Relaxed structures: amorphous SiO2/HfO2 with an oxide layer of 75% Yb and 25% Nb

Each slab has the added oxide between SiO2 below and HfO2 above. Learned potentials melted, quenched and relaxed it. DFT then relaxed only its middle, for up to 12 steps.

A slab (Hf24Nb2O110Si24Yb6), relaxed in r2SCAN:
166
Lattice="10.5 0 0 0 10.5 0 0 0 29" pbc="T T F"
O 9.397 2.346 5.087
O 0.727 4.237 5.12
O 8.346 4.826 5.094
Si 9.644 3.925 5.489
O 1.41 1.772 5.556
O 10.32 10.194 5.578
O 6.551 6.678 5.7
O 3.377 3.662 5.764
Si 10.37 1.303 5.873
Si 1.814 3.294 5.967
O 2.364 9.515 6.082
Si 7.235 5.285 6.21
O 4.699 8.564 6.306
O 6.019 4.172 6.355
Si 0.819 9.331 6.532
O 4.219 6.012 6.625
Si 4.443 4.417 6.748
Si 5.361 7.169 6.692
O 0.429 7.787 6.861
O 9.6 4.135 7.075
Si 3.451 9.07 7.21
O 9.992 1.498 7.454
O 1.483 3.366 7.565
O 7.773 5.666 7.72
O 2.749 7.837 8.047
O 0.869 9.965 8.033
Si 0.24 4.218 8.194
Si 1.226 7.245 8.209
O 5.928 7.349 8.22
O 4.053 10.207 8.213
O 4.112 3.984 8.273
O 0.948 5.666 8.305
Si 10.428 0.563 8.708
Si 7.096 6.471 8.944
O 9.018 0.176 9.347
O 6.487 0.827 9.301
Si 4.899 0.35 9.475
O 8.287 7.391 9.537
O 4.164 1.775 9.632
O 10.08 3.758 9.552
Si 3.85 3.33 9.705
O 0.427 7.612 9.668
O 0.8 1.275 9.844
Si 7.862 1.016 10.144
O 2.286 3.535 10.11
O 6.629 5.534 10.18
Si 9.581 7.079 10.451
O 8.265 2.539 10.64
O 4.795 9.853 10.709
Si 1.428 2.38 10.823
O 4.683 4.021 10.892
Si 9.426 3.751 11.09
O 9.544 5.579 11.155
Si 5.57 5.259 11.414
O 7.808 0.1 11.477
O 2.527 1.548 11.678
O 9.338 8.226 11.688
O 0.294 3.044 11.803
O 4.804 6.597 11.76
O 2.281 9.203 12.106
Yb 4.649 8.569 12.309
Si 8.174 9.307 12.315
Si 2.568 0.228 12.578
O 8.673 3.846 12.733
O 6.288 4.641 12.791
O 6.774 8.798 12.946
Yb 0.472 8.873 13.213
O 3.945 0.139 13.403
Si 7.206 3.444 13.382
O 1.177 0.544 13.49
O 6.463 2.034 13.518
O 9.042 9.749 13.629
O 3.015 2.888 14.268
Yb 9.488 5.158 14.425
O 10.395 7.144 14.394
O 4.011 7.913 14.427
Yb 4.723 1.65 14.638
Nb 1.367 2.199 14.633
O 7.713 3.648 15.035
O 0.242 3.668 14.98
Yb 7.198 9.726 14.971
O 1.619 9.138 15.278
O 6.525 7.689 15.453
O 5.241 10.336 15.85
O 8.276 1.007 15.879
Nb 3.291 8.328 15.994
O 1.771 1.276 16.143
Si 7.492 2.415 16.183
Hf 0.191 8.05 16.2
O 8.716 6.118 16.281
O 1.96 6.928 16.329
O 8.714 8.706 16.276
Si 7.713 7.407 16.421
O 5.898 2.227 16.463
O 3.405 9.737 17.601
O 8.101 2.581 17.697
O 0.232 9.75 17.67
Hf 5.197 0.506 17.803
O 4.045 7.307 17.751
O 3.831 4.647 17.942
O 3.599 1.776 17.987
O 0.08 4.618 17.982
O 0.02 7.166 18.016
O 7.204 7.35 17.994
O 7.116 10.285 18.039
Hf 9.002 0.615 18.064
O 0.175 1.792 18.068
O 7.119 4.835 18.099
Hf 1.86 0.653 18.17
Yb 1.939 5.719 18.16
Hf 8.966 5.714 18.452
Hf 5.404 5.78 18.458
Hf 3.711 3.203 19.436
Hf 3.601 8.474 19.433
Hf 0.188 3.212 19.48
Hf 7.19 3.23 19.486
Hf 0.175 8.516 19.506
Hf 7.106 8.748 19.509
O 5.246 9.654 19.468
O 5.598 1.853 19.636
O 1.901 9.63 19.636
O 8.969 9.617 19.553
O 1.96 4.222 19.688
O 1.992 7.099 19.844
O 8.826 1.739 19.887
O 1.931 1.772 19.915
O 8.932 4.316 19.88
O 5.413 4.377 19.886
O 5.428 7.15 19.943
O 8.932 7.094 19.961
O 0.178 2.972 21.549
O 3.684 2.968 21.547
O 7.185 2.97 21.547
O 0.177 8.224 21.561
O 3.684 8.22 21.559
O 7.185 8.222 21.56
O 0.185 0.444 21.747
O 3.686 0.442 21.744
O 7.187 0.442 21.747
O 0.187 5.697 21.755
O 3.687 5.695 21.75
O 7.188 5.695 21.752
Hf 1.936 1.558 22.03
Hf 5.438 1.557 22.03
Hf 8.935 1.56 22.033
Hf 1.936 6.81 22.044
Hf 5.438 6.809 22.044
Hf 8.936 6.813 22.047
Hf 0.186 4.221 23.136
Hf 3.687 4.22 23.133
Hf 7.187 4.219 23.135
Hf 0.185 9.477 23.143
Hf 3.686 9.475 23.139
Hf 7.186 9.475 23.142
O 1.935 2.927 23.501
O 5.436 2.926 23.502
O 8.934 2.927 23.507
O 1.933 8.181 23.514
O 5.435 8.18 23.516
O 8.933 8.181 23.522
O 1.937 0.122 23.561
O 5.435 0.122 23.562
O 8.936 0.124 23.564
O 1.94 5.367 23.567
O 5.436 5.366 23.566
O 8.938 5.368 23.568

A slab (Hf24Nb2O110Si24Yb6), relaxed in r2SCAN:
166
Lattice="10.5 0 0 0 10.5 0 0 0 29" pbc="T T F"
O 6.332 1.3 5.035
O 9.19 0.723 5.056
O 3.861 0.31 5.199
O 1.359 10.039 5.282
O 3.289 8.157 5.463
O 3.444 5.372 5.615
Si 7.74 1.018 5.81
Si 2.856 9.693 5.845
Si 10.483 0.13 5.927
Si 4.929 1.329 5.889
O 4.402 2.863 5.969
Si 3.821 6.833 6.242
O 5.456 6.79 6.259
O 7.414 4.981 6.528
O 1.947 3.514 6.614
Si 3.469 4.04 6.565
O 8.003 7.577 6.625
O 7.447 10.14 6.592
O 0.426 1.409 6.797
O 7.867 2.301 6.796
O 9.841 3.925 6.763
O 9.927 9.384 6.801
Si 6.879 6.454 6.953
Si 0.567 2.962 7.189
Si 8.284 3.799 7.224
Si 8.409 9.022 7.23
O 5.157 0.792 7.423
O 3.045 9.826 7.475
O 3.082 6.84 7.72
O 3.98 4.497 8.07
O 5.314 8.679 8.243
Si 4.472 10.071 8.248
O 6.716 6.516 8.573
O 0.556 2.949 8.807
O 8.104 3.951 8.816
O 8.279 9.181 8.822
Si 3.328 5.754 8.88
Si 5.67 7.503 9.328
O 1.917 5.243 9.517
O 4.435 0.083 9.784
O 4.455 6.512 9.768
Si 0.849 4.089 9.985
Si 8.488 3.806 10.338
O 9.858 4.712 10.414
Si 7.95 8.863 10.413
O 6.403 8.318 10.497
O 8.738 2.327 10.921
O 0.105 0.468 11.046
O 7.168 4.431 11.094
O 7.979 10.354 11.142
Si 4.291 0.832 11.217
O 5.32 2.181 11.246
O 2.661 1.059 11.302
O 8.807 7.822 11.259
O 1.363 3.622 11.461
Si 9.137 0.896 11.555
O 1.745 9.007 11.664
Si 1.474 0.1 11.823
Si 5.895 3.604 11.887
O 4.619 4.569 12.022
O 3.405 6.899 11.971
Yb 8.026 6.278 12.508
O 4.65 0.042 12.566
Si 2.168 7.723 12.58
O 6.013 6.654 12.67
Si 4.557 6.051 12.761
O 0.983 6.593 12.777
Nb 0.828 4.663 13.048
O 9.186 0.95 13.203
O 6.714 3.28 13.226
O 9.503 4.417 13.263
O 1.243 0.445 13.444
Yb 6.176 1.216 13.687
O 2.664 8.346 13.982
O 4.423 2.229 14.259
O 3.963 5.817 14.282
Si 10.327 0.601 14.353
O 1.811 4.09 14.435
O 7.97 6.191 14.551
Yb 3.408 0.307 14.684
Yb 7.978 3.956 15.025
O 5.378 10.456 15.239
O 10.148 9.816 15.269
O 7.419 1.768 15.389
O 0.016 1.888 15.358
Yb 3.943 3.825 15.476
Nb 3.337 7.421 15.655
O 5.086 7.592 15.999
O 7.688 9.242 16.045
O 2.572 1.854 16.067
Yb 7.137 7.163 16.148
O 6.231 4.516 16.217
O 2.773 9.279 16.238
O 9.331 4.55 16.442
Hf 6.663 0.513 16.643
Si 1.074 1.877 16.625
O 2.598 6.068 16.716
Hf 9.437 9.403 17.148
O 0.755 0.584 17.596
O 5.378 1.65 17.724
O 4.092 4.007 17.732
O 0.887 3.067 17.785
O 8.51 7.68 17.792
O 8.269 0.245 17.994
O 0.754 8.508 18.038
O 7.848 2.901 18.247
Hf 6.152 4.281 18.216
Hf 2.44 9.693 18.2
Hf 9.452 4.268 18.301
O 4.291 8.985 18.305
Hf 2.398 4.652 18.518
O 5.763 6.297 18.612
O 0.472 5.543 18.837
O 7.961 5.312 19.105
O 2.78 0.842 19.345
Hf 4.767 1.635 19.61
O 2.873 6.216 19.556
Hf 7.805 7.221 19.607
Hf 0.911 7.308 19.648
Hf 4.486 7.531 19.564
Hf 8.153 1.465 19.684
Hf 0.913 1.781 19.686
O 6.343 0.643 20.04
O 9.915 0.559 19.977
O 9.774 3.101 20.049
O 5.813 3.346 20.024
O 2.427 3.362 20.058
O 2.492 8.624 20.062
O 9.601 8.054 20.155
O 6.243 8.35 20.17
O 0.906 2.038 21.741
O 4.402 2.038 21.743
O 7.905 2.038 21.742
O 0.906 7.289 21.745
O 4.403 7.288 21.746
O 7.902 7.29 21.746
O 0.903 4.559 21.934
O 4.404 4.56 21.939
O 7.904 4.56 21.937
O 0.904 9.809 21.936
O 4.407 9.812 21.935
O 7.903 9.81 21.939
Hf 2.653 3.442 22.227
Hf 6.154 3.443 22.227
Hf 9.654 3.442 22.226
Hf 2.655 8.692 22.229
Hf 6.153 8.691 22.232
Hf 9.654 8.692 22.231
Hf 0.905 0.777 23.323
Hf 4.405 0.777 23.324
Hf 7.905 0.775 23.325
Hf 0.904 6.025 23.324
Hf 4.403 6.026 23.327
Hf 7.904 6.026 23.325
O 2.653 2.066 23.699
O 6.155 2.06 23.694
O 9.654 2.062 23.695
O 2.654 7.316 23.702
O 6.151 7.311 23.702
O 9.654 7.313 23.699
O 2.651 4.875 23.753
O 6.155 4.871 23.756
O 9.654 4.872 23.754
O 2.655 10.126 23.752
O 6.153 10.12 23.761
O 9.655 10.122 23.757

A slab (Hf24Nb2O110Si24Yb6), relaxed in r2SCAN:
166
Lattice="10.5 0 0 0 10.5 0 0 0 29" pbc="T T F"
O 3.067 4.83 5.067
O 4.667 7.1 5.136
O 5.625 4.54 5.187
O 2.52 8.545 5.263
O 5.421 1.825 5.448
O 1.335 2.779 5.477
O 0.708 10.421 5.52
Si 4.436 5.567 5.581
O 0.04 7.7 5.597
O 4.965 9.688 5.58
O 9.241 5.176 5.708
O 7.597 3.036 5.947
Si 4.02 8.399 5.872
O 3.071 0.876 5.969
Si 1.106 8.886 5.98
Si 1.522 1.25 6.083
Si 5.995 3.208 6.052
Si 2.011 4.146 6.109
Si 4.64 0.647 6.214
Si 10.241 6.297 6.375
O 1.077 5.396 6.563
Si 8.636 4.002 6.677
O 4.352 5.691 7.202
O 9.753 3.099 7.418
O 2.792 3.655 7.463
O 3.855 8.33 7.502
O 1.115 1.322 7.628
O 5.402 3.393 7.576
O 1.316 8.785 7.607
O 5.012 0.699 7.798
O 7.817 4.798 7.833
O 9.558 6.74 7.795
Si 4.153 4.334 8.061
Si 10.461 2.067 8.436
Si 2.661 8.774 8.524
Si 8.626 5.834 8.763
O 9.52 1.222 9.432
O 0.912 3.045 9.354
O 7.528 6.835 9.412
O 2.939 10.051 9.44
O 2.738 7.472 9.54
Yb 4.274 1.135 9.648
O 3.576 4.151 9.585
O 9.479 5.059 9.938
Si 2.196 3.476 10.218
O 5.003 6.075 10.247
O 5.388 8.385 10.429
Si 6.338 7.019 10.463
Si 3.983 7.373 10.56
O 5.86 1.866 10.81
Si 9.469 1.251 11.069
O 2.844 2.356 11.149
Si 10.18 4.391 11.247
O 1.371 4.502 11.262
O 9.751 2.819 11.502
O 10.498 0.144 11.656
O 8.07 0.775 11.725
O 6.976 6.698 11.91
Si 6.557 1.283 12.096
O 3.502 7.539 12.058
O 9.8 5.248 12.551
O 5.544 0.213 12.818
Yb 2.706 3.793 13.144
Si 0.453 10.121 13.135
Yb 3.972 9.218 13.208
O 2.062 10.34 13.227
O 6.901 2.249 13.458
Si 6.687 6.662 13.488
O 10.493 8.73 13.788
O 5.398 5.763 13.907
O 3.8 2.31 14.03
O 6.426 8.17 14.034
Si 9.34 5.243 14.107
O 10.233 0.832 14.15
O 7.975 6.086 14.251
O 9.01 3.674 14.447
O 1.321 3.183 14.494
Hf 5.362 1.41 14.73
Nb 8.654 1.827 14.683
O 3.063 5.153 14.769
O 3.819 7.734 14.758
Yb 2.109 1.202 15.023
Si 4.273 6.197 15.033
O 7.277 0.358 15.094
O 10.416 5.886 15.122
O 4.146 10.398 15.159
Hf 7.095 8.991 15.706
Hf 0.26 8.19 15.779
O 1.522 9.731 15.886
Yb 1.468 4.652 16.134
O 8.838 8.466 16.228
O 8.79 1.97 16.492
O 1.771 7.031 16.516
Yb 3.389 8.86 16.517
O 5.458 2.092 16.563
O 4.843 6.121 16.551
O 2.317 2.202 16.931
O 5.761 8.682 17.097
O 0.397 8.546 18.037
O 0.153 3.183 18.087
O 2.416 5.048 18.08
O 7.389 6.537 18.218
O 3.621 10.466 18.155
Hf 5.037 1.344 18.302
Hf 5.438 6.884 18.313
O 0.109 0.674 18.398
O 7.05 0.709 18.43
O 10.116 6.065 18.404
Hf 8.891 1.738 18.542
O 3.49 7.811 18.46
Hf 1.595 6.98 18.588
Nb 1.679 1.926 18.665
Si 8.731 6.772 19.05
O 3.817 2.655 19.117
O 8.719 8.361 19.558
Hf 0.124 9.599 19.726
O 8.766 3.164 19.804
Hf 10.321 4.386 19.803
Hf 3.274 4.469 19.8
O 4.879 5.645 19.833
O 5.532 8.399 19.806
Hf 3.577 9.348 19.888
Hf 7.033 9.733 19.878
O 1.548 3.189 20.137
O 1.867 0.434 20.159
O 5.238 0.387 20.248
O 8.831 0.355 20.225
O 1.743 8.412 20.157
O 1.651 5.748 20.317
O 8.824 5.823 20.362
O 3.483 4.53 21.925
O 6.983 4.531 21.923
O 10.486 4.532 21.923
O 3.484 9.78 21.922
O 6.985 9.781 21.92
O 10.485 9.782 21.921
O 3.486 1.808 22.117
O 6.985 1.807 22.116
O 10.486 1.809 22.116
O 3.485 7.056 22.12
O 6.986 7.057 22.116
O 10.486 7.058 22.117
Hf 1.735 0.695 22.406
Hf 5.235 0.695 22.405
Hf 8.736 0.695 22.405
Hf 1.734 5.944 22.408
Hf 5.235 5.944 22.408
Hf 8.736 5.944 22.407
Hf 3.486 3.279 23.507
Hf 6.985 3.279 23.506
Hf 10.486 3.28 23.506
Hf 3.486 8.53 23.507
Hf 6.986 8.53 23.504
Hf 10.486 8.531 23.506
O 1.736 2.132 23.931
O 5.235 2.134 23.93
O 8.735 2.132 23.93
O 1.732 4.575 23.883
O 5.235 4.576 23.882
O 8.735 4.573 23.879
O 1.735 7.383 23.932
O 5.237 7.385 23.93
O 8.736 7.383 23.931
O 1.733 9.825 23.88
O 5.236 9.825 23.879
O 8.734 9.824 23.877

A slab (Hf24Nb2O110Si24Yb6), relaxed in r2SCAN:
166
Lattice="10.5 0 0 0 10.5 0 0 0 29" pbc="T T F"
O 4.816 9.271 5.195
O 5.303 1.534 5.321
O 2.946 6.941 5.418
O 7.318 10.379 5.406
O 1.127 8.597 5.509
O 5.71 4.229 5.622
Si 5.718 0.02 5.769
O 1.994 0.681 5.838
O 5.503 6.865 5.903
Si 4.252 7.87 5.911
O 0.053 6.23 5.985
O 7.854 5.862 6.121
Si 1.434 7.113 6.104
O 9.991 10.393 6.112
Si 5.011 2.874 6.203
O 3.381 3.003 6.169
O 0.699 2.908 6.279
Si 1.025 9.971 6.338
Si 8.499 0.38 6.418
O 8.59 2.023 6.396
Si 6.28 5.552 6.41
Si 2.096 2.129 6.595
Si 9.253 5.872 6.953
Si 9.8 2.844 7.126
O 5.594 0.103 7.392
O 3.852 8.416 7.378
O 9.397 4.352 7.492
O 5.571 2.79 7.748
O 1.685 7.072 7.724
O 1.512 9.627 7.868
O 8.112 10.235 7.861
O 6.005 5.307 8.011
O 2.183 1.842 8.199
O 9.069 6.907 8.217
Si 2.499 8.381 8.259
O 10.091 1.973 8.462
Si 6.66 10.375 8.574
Si 5.738 3.947 8.887
O 6.317 8.913 9.199
Si 0.975 1.844 9.324
O 4.405 4.23 9.739
O 6.638 0.94 9.773
Si 9.414 7.101 9.801
O 6.894 3.506 9.932
O 2.462 8.621 9.868
O 1.102 3.283 10.121
O 5.062 6.782 10.092
O 0.996 0.468 10.203
O 10.242 5.737 10.174
O 10.307 8.432 10.194
O 2.378 5.674 10.259
Si 6.356 7.788 10.335
O 7.881 7.171 10.447
Si 3.992 5.599 10.484
Si 1.008 4.825 10.632
Si 1.145 9.356 10.637
Si 7.203 2.115 10.749
O 8.71 1.966 11.279
O 6.085 8.512 11.765
O 4.198 5.436 12.077
O 6.398 2.019 12.205
O 1.437 9.325 12.217
O 0.865 4.694 12.254
O 10.009 6.912 13.153
Si 5.463 8.851 13.2
Yb 8.397 1.77 13.329
O 2.113 6.718 13.311
O 4.469 10.14 13.309
Si 0.668 5.844 13.381
Si 3.659 6.188 13.377
O 4.388 7.642 13.591
Yb 5.121 1.694 13.871
Yb 2.481 8.993 14.009
O 6.723 8.931 14.22
O 9.368 0.161 14.313
Yb 8.97 8.29 14.366
O 3.857 5.107 14.518
O 8.966 3.153 14.848
O 0.721 5.111 14.844
O 6.842 0.967 14.945
O 6.167 3.399 14.85
O 2.002 0.173 15.33
O 3.802 2.213 15.473
O 0.21 8.848 15.475
O 9.388 6.662 15.745
O 6.293 6.145 15.832
Hf 10.454 0.326 15.925
Nb 5.107 4.723 15.927
O 2.534 7.723 15.892
O 4.625 9.47 15.968
Si 2.615 1.453 16.187
O 1.163 2.241 16.236
Hf 10.365 3.853 16.203
Nb 6.409 9.777 16.234
Hf 7.442 2.544 16.295
O 7.856 8.537 16.421
Hf 0.764 7.105 16.492
O 9.266 1.86 16.959
Hf 7.902 6.561 17.073
O 3.785 5.006 17.214
O 6.642 0.913 17.348
O 8.743 4.581 17.275
O 6.169 3.659 17.361
O 0.822 5.291 17.483
Yb 3.253 8.881 17.579
O 2.937 0.743 17.655
O 9.889 10.209 17.814
O 1.192 8.222 18.14
O 6.024 9.142 18.248
O 6.585 6.053 18.53
O 9.315 7.099 18.565
O 3.715 7.258 18.805
O 10.395 3.13 18.952
O 2.662 3.297 19.023
Hf 2.925 5.279 18.986
Hf 9.534 1.43 19.119
Hf 9.932 5.05 19.154
Hf 10.179 8.907 19.248
Hf 6.369 0.546 19.339
O 7.706 2.229 19.297
Hf 6.407 4.007 19.323
O 5.133 2.257 19.428
Hf 3.268 1.583 19.509
Yb 5.592 7.452 19.639
O 8.262 10.198 19.896
O 0.854 10.427 19.927
O 8.14 4.777 20.032
O 4.711 5.02 19.975
O 1.168 5.394 20.013
O 4.526 10.328 19.958
O 2.872 1.192 21.563
O 6.367 1.189 21.565
O 9.872 1.188 21.57
O 2.874 6.442 21.571
O 6.369 6.439 21.574
O 9.869 6.438 21.574
O 2.866 3.916 21.766
O 6.368 3.914 21.765
O 9.872 3.911 21.765
O 2.868 9.167 21.769
O 6.37 9.161 21.764
O 9.869 9.163 21.761
Hf 1.119 5.027 22.058
Hf 4.618 5.029 22.059
Hf 8.121 5.028 22.056
Hf 1.118 10.279 22.05
Hf 4.62 10.276 22.051
Hf 8.119 10.277 22.051
Hf 6.367 2.441 23.149
Hf 2.869 2.439 23.151
Hf 9.87 2.442 23.152
Hf 2.869 7.692 23.155
Hf 6.37 7.69 23.156
Hf 9.87 7.694 23.153
O 1.127 1.146 23.524
O 4.621 1.146 23.523
O 8.112 1.149 23.521
O 1.125 6.399 23.527
O 4.619 6.396 23.533
O 8.121 6.398 23.529
O 1.117 3.586 23.584
O 4.615 3.586 23.579
O 8.121 3.588 23.576
O 1.115 8.839 23.578
O 4.62 8.836 23.577
O 8.12 8.84 23.577

A slab (Hf24Nb2O110Si24Yb6), relaxed in r2SCAN:
166
Lattice="10.5 0 0 0 10.5 0 0 0 29" pbc="T T F"
O 3.835 1.949 5.145
O 5.42 7.312 5.144
O 4.566 9.791 5.227
O 7.179 9.641 5.306
O 4.214 4.76 5.392
O 2.009 0.063 5.579
O 0.617 8.298 5.636
O 9.753 10.49 5.637
O 2.869 7.014 5.683
Si 5.799 8.831 5.71
Si 3.579 0.453 5.788
O 0.619 5.64 5.771
Si 4.319 6.324 5.887
O 7.817 1.751 5.995
Si 3.627 3.347 5.991
Si 8.202 0.136 6.117
Si 0.658 9.84 6.133
O 2.006 3.444 6.169
Si 1.352 7.005 6.231
O 9.778 3.491 6.279
Si 0.667 4.243 6.601
Si 8.435 2.931 6.979
O 5.976 8.555 7.303
O 3.978 0.544 7.366
O 4.425 3.103 7.387
O 7.401 4.099 7.502
O 4.625 6.351 7.49
O 0.725 9.852 7.742
O 8.092 10.269 7.712
O 1.272 7.04 7.865
Si 4.677 1.736 8.225
O 0.771 4.534 8.2
O 8.822 2.155 8.346
Si 5.634 7.336 8.316
O 6.238 1.427 8.549
Si 7.788 0.97 8.76
O 6.863 6.361 8.766
Si 7.052 4.779 8.921
Si 1.608 5.718 8.893
O 3.076 5.017 9.122
Si 0.714 9.983 9.358
O 5.674 4.221 9.482
O 3.937 2.306 9.6
O 4.886 7.945 9.612
O 1.061 1.015 9.835
Si 4.119 3.955 9.862
O 8.336 4.553 9.858
O 9.797 9.529 10.019
O 1.78 9.054 10.171
O 7.885 0.64 10.323
O 0.97 6.015 10.322
O 10.418 3.166 10.837
Si 0.637 1.763 11.227
Si 9.066 3.988 11.159
Si 4.562 8.12 11.175
Si 8.962 10.292 11.212
O 4.037 4.277 11.416
O 3.082 7.498 11.61
Si 1.791 8.557 11.731
O 4.717 9.632 11.735
O 10.027 0.8 11.941
Si 0.607 6.024 11.895
O 9.617 5.337 12.033
O 8.072 3.329 12.211
O 5.459 7.209 12.175
O 0.561 7.621 12.227
O 1.826 2.06 12.3
O 8.227 9.415 12.306
O 1.695 5.271 12.836
Yb 3.866 5.657 12.824
O 2.099 9.679 12.816
Yb 3.434 0.726 13.025
Yb 6.365 9.083 13.104
O 5.591 0.569 13.782
Yb 8.255 4.615 13.821
O 7.59 6.732 13.86
O 3.707 3.829 14.042
Yb 1.586 3.385 14.17
O 10.166 4.298 14.586
O 6.157 3.018 14.785
O 2.686 1.452 14.99
O 5.329 5.483 14.989
O 5.676 8.348 15.036
Si 6.181 1.354 15.081
Si 4.844 3.932 15.177
O 0.201 7.347 15.335
O 7.671 0.962 15.535
Nb 6.713 6.908 15.465
O 8.121 5.132 15.938
Yb 10.127 9.337 15.869
O 1.79 4.698 15.966
O 10.306 1.027 16.13
Hf 10.492 5.641 16.088
O 5.159 1.129 16.295
O 8.234 8.02 16.266
O 4.223 3.596 16.65
Hf 3.329 1.373 16.877
Hf 8.783 1.49 17.168
O 1.016 9.268 17.508
O 3.912 6.522 17.635
O 6.652 6.474 17.638
O 3.573 9.95 17.64
O 7.045 2.86 17.718
Hf 2.776 4.737 17.738
O 1.431 6.455 17.726
O 8.998 9.935 17.709
O 2.044 2.765 17.841
O 9.642 3.454 17.8
Hf 7.934 4.65 17.844
O 6.445 9.528 17.913
O 9.373 6.08 18.026
Hf 2.763 8.177 18.053
Nb 7.867 8.319 18.175
O 4.267 1.523 18.85
O 9.609 1.283 19.113
Hf 0.567 2.702 19.18
Hf 5.663 2.858 19.229
O 4.329 4.532 19.193
Hf 5.292 6.403 19.21
Hf 0.098 9.987 19.189
Hf 5.108 10.171 19.201
Hf 0.254 6.575 19.33
O 4.262 8.234 19.454
O 9.468 8.233 19.45
O 1.294 4.67 19.605
O 1.496 0.958 19.743
O 6.87 4.697 19.661
O 1.554 8.147 19.736
O 6.574 1.084 19.787
O 6.842 7.795 19.774
O 5.56 9.851 21.347
O 0.313 2.848 21.356
O 5.559 2.864 21.355
O 0.317 6.351 21.357
O 5.562 6.354 21.355
O 0.31 9.857 21.35
O 8.087 2.857 21.549
O 8.092 6.352 21.544
O 2.837 9.857 21.542
O 2.837 2.858 21.554
O 2.84 6.355 21.55
O 8.084 9.853 21.554
Hf 1.722 1.105 21.836
Hf 6.974 1.106 21.836
Hf 1.724 4.606 21.842
Hf 6.971 4.606 21.839
Hf 1.724 8.106 21.834
Hf 6.973 8.101 21.836
Hf 4.308 2.857 22.94
Hf 9.558 2.853 22.938
Hf 4.309 6.356 22.94
Hf 9.557 6.352 22.937
Hf 4.308 9.855 22.931
Hf 9.56 9.853 22.935
O 0.351 1.101 23.31
O 5.6 1.107 23.303
O 0.351 4.601 23.312
O 5.602 4.609 23.314
O 0.351 8.108 23.304
O 5.602 8.106 23.307
O 3.161 1.104 23.362
O 8.411 1.106 23.363
O 3.16 4.609 23.371
O 8.41 4.606 23.366
O 3.161 8.11 23.361
O 8.411 8.099 23.363
